Relaxed structures: P63/mmc Ru(10-11) on P42/mnm MnF2(100)

5 cells of Ru(10-11) on 4 of MnF2(100), with [1-543] along [01-2]; the film is strained by −0.6% and −2.5% in the plane and +1.2% along its normal. The learned potential PET-MAD placed the film on the substrate, for up to three pairs of terminations. DFT then relaxed up to 6 Å on each side of the interface, with the rest of the substrate held and the rest of the film rigid, and the same atoms of each slab alone.

The interface (F64Mn32Ru60), relaxed in r2SCAN+rVV10:
156
Lattice="6.5793 4.8354 0 -6.5793 4.8354 0 0 0 44.8" pbc="T T F"
F 0 1.47 6.909
F -3.29 6.305 6.909
F 0 6.305 6.909
F 3.29 6.305 6.909
Mn -1.645 2.418 7.857
Mn 1.645 2.418 7.857
Mn -1.645 7.253 7.857
Mn 1.645 7.253 7.857
F -3.29 3.366 8.805
F 0 3.366 8.805
F 3.29 3.366 8.805
F 0 8.201 8.805
F -4.934 5.784 9.327
F -1.645 5.784 9.327
F 1.645 5.784 9.327
F 4.934 5.784 9.327
Mn 0 0 10.275
Mn -3.29 4.835 10.275
Mn 0 4.835 10.275
Mn 3.29 4.835 10.275
F -4.934 3.887 11.223
F -1.645 3.887 11.223
F 1.645 3.887 11.223
F 4.934 3.887 11.223
F 0 1.47 11.744
F -3.29 6.305 11.744
F 0 6.305 11.744
F 3.29 6.305 11.744
Mn -1.645 2.418 12.692
Mn 1.645 2.418 12.692
Mn -1.645 7.253 12.692
Mn 1.645 7.253 12.692
F -3.29 3.366 13.64
F 0 3.366 13.64
F 3.29 3.366 13.64
F 0 8.201 13.64
F -4.934 5.784 14.162
F -1.645 5.784 14.162
F 1.645 5.784 14.162
F 4.934 5.784 14.162
Mn 0 0 15.11
Mn -3.29 4.835 15.11
Mn 0 4.835 15.11
Mn 3.29 4.835 15.11
F -4.934 3.887 16.058
F -1.645 3.887 16.058
F 1.645 3.887 16.058
F 4.934 3.887 16.058
F 0 1.47 16.58
F -3.29 6.305 16.58
F 0 6.305 16.58
F 3.29 6.305 16.58
Mn -1.645 2.418 17.528
Mn 1.645 2.418 17.528
Mn -1.645 7.253 17.528
Mn 1.645 7.253 17.528
F -3.29 3.366 18.476
F 0 3.366 18.476
F 3.29 3.366 18.476
F 0 8.201 18.476
F -4.934 5.784 18.997
F -1.645 5.784 18.997
F 1.645 5.784 18.997
F 4.934 5.784 18.997
Mn 0 0 19.945
Mn -3.29 4.835 19.945
Mn 0 4.835 19.945
Mn 3.29 4.835 19.945
F 1.646 3.808 20.84
F 4.934 3.808 20.84
F -4.923 3.831 20.876
F -1.656 3.831 20.876
F 0.006 1.39 21.509
F -3.289 6.214 21.514
F -0.004 6.226 21.509
F 3.29 6.263 21.489
Mn -1.631 2.4 22.404
Mn 1.661 2.381 22.408
Mn -1.659 7.217 22.408
Mn 1.633 7.236 22.405
F 0.038 3.479 23.133
F 3.291 3.497 23.131
F -0.036 8.315 23.133
F -3.288 3.352 23.327
F 1.642 5.719 23.943
F 4.939 5.719 23.942
F -4.903 5.668 23.977
F -1.674 5.666 23.977
Mn 0.034 4.709 24.814
Mn 3.291 4.743 24.828
Mn -0.031 9.546 24.814
Mn -3.289 4.65 24.913
F 1.736 3.323 25.229
F -1.73 8.159 25.229
F -1.385 3.253 25.28
F 1.389 8.092 25.279
Ru -0.682 2.511 27.229
Ru 1.972 2.49 27.203
Ru -1.957 7.325 27.203
Ru 0.698 7.346 27.229
Ru -3.281 2.488 27.294
Ru -5.921 5.14 27.575
Ru -3.282 5.126 27.593
Ru -0.643 5.141 27.575
Ru 1.984 5.107 27.562
Ru 4.612 5.107 27.562
Ru -4.601 3.578 29.244
Ru -1.962 3.578 29.244
Ru 0.666 3.579 29.217
Ru 3.298 3.579 29.211
Ru -0.65 8.415 29.217
Ru -0.638 1.354 29.57
Ru -4.595 6.198 29.594
Ru -1.968 6.198 29.594
Ru 0.654 6.19 29.571
Ru 3.298 6.182 29.571
Ru -5.915 4.701 31.324
Ru -3.282 4.699 31.324
Ru -0.648 4.701 31.325
Ru 1.984 4.705 31.316
Ru 4.612 4.706 31.316
Ru -1.965 2.473 31.66
Ru 0.665 2.471 31.654
Ru 3.298 2.47 31.655
Ru -0.649 7.306 31.654
Ru 1.981 7.309 31.66
Ru -0.649 0.996 33.38
Ru -4.597 5.831 33.38
Ru -1.965 5.831 33.38
Ru 0.667 5.831 33.38
Ru 3.298 5.831 33.38
Ru -3.282 3.59 33.708
Ru -0.651 3.59 33.708
Ru 1.981 3.59 33.708
Ru 4.613 3.59 33.708
Ru 0.665 8.425 33.708
Ru -1.965 2.109 35.479
Ru 0.667 2.109 35.479
Ru -3.281 6.944 35.479
Ru -0.649 6.944 35.479
Ru 1.982 6.944 35.479
Ru -4.6 4.708 35.776
Ru -1.968 4.708 35.776
Ru 0.664 4.708 35.776
Ru 3.295 4.708 35.776
Ru 5.927 4.708 35.776
Ru -3.281 3.189 37.487
Ru -0.65 3.189 37.487
Ru 1.982 3.189 37.487
Ru -1.965 8.025 37.487
Ru 0.666 8.025 37.487
Ru 0.664 0.96 37.756
Ru -3.283 5.796 37.756
Ru -0.652 5.796 37.756
Ru 1.98 5.796 37.756
Ru 4.612 5.796 37.756

The strained slab of P63/mmc Ru(10-11) alone (Ru60), relaxed in r2SCAN+rVV10:
60
Lattice="6.5793 4.8354 0 -6.5793 4.8354 0 0 0 24" pbc="T T F"
Ru -0.647 2.26 6.76
Ru 1.984 2.26 6.76
Ru -1.963 7.096 6.76
Ru 0.669 7.096 6.76
Ru 3.3 7.096 6.76
Ru -5.911 4.883 7.05
Ru -3.279 4.883 7.05
Ru -0.647 4.883 7.05
Ru 1.984 4.883 7.05
Ru 4.616 4.883 7.05
Ru -4.595 3.38 8.734
Ru -1.963 3.38 8.734
Ru 0.669 3.38 8.734
Ru 3.3 3.38 8.734
Ru -0.647 8.215 8.734
Ru -0.647 1.163 9.042
Ru -4.595 5.999 9.042
Ru -1.963 5.999 9.042
Ru 0.669 5.999 9.042
Ru 3.3 5.999 9.042
Ru -5.911 4.522 10.806
Ru -3.279 4.522 10.806
Ru -0.647 4.522 10.806
Ru 1.984 4.522 10.806
Ru 4.616 4.522 10.806
Ru -1.963 2.287 11.145
Ru 0.669 2.287 11.145
Ru -3.279 7.122 11.145
Ru -0.647 7.122 11.145
Ru 1.984 7.123 11.145
Ru -0.647 0.815 12.863
Ru -4.594 5.65 12.863
Ru -1.963 5.65 12.863
Ru 0.669 5.65 12.863
Ru 3.301 5.65 12.863
Ru -3.28 3.409 13.19
Ru -0.648 3.409 13.19
Ru 1.984 3.409 13.19
Ru 4.615 3.409 13.19
Ru 0.668 8.245 13.19
Ru -1.963 1.928 14.961
Ru 0.669 1.928 14.961
Ru -3.278 6.763 14.961
Ru -0.647 6.763 14.961
Ru 1.985 6.764 14.961
Ru -4.597 4.528 15.259
Ru -1.965 4.528 15.259
Ru 0.666 4.528 15.259
Ru 3.298 4.528 15.259
Ru 5.93 4.528 15.259
Ru -3.279 3.009 16.97
Ru -0.647 3.009 16.97
Ru 1.985 3.009 16.97
Ru -1.963 7.844 16.97
Ru 0.669 7.844 16.97
Ru 0.667 0.78 17.239
Ru -3.281 5.615 17.239
Ru -0.649 5.615 17.239
Ru 1.983 5.615 17.239
Ru 4.614 5.615 17.239
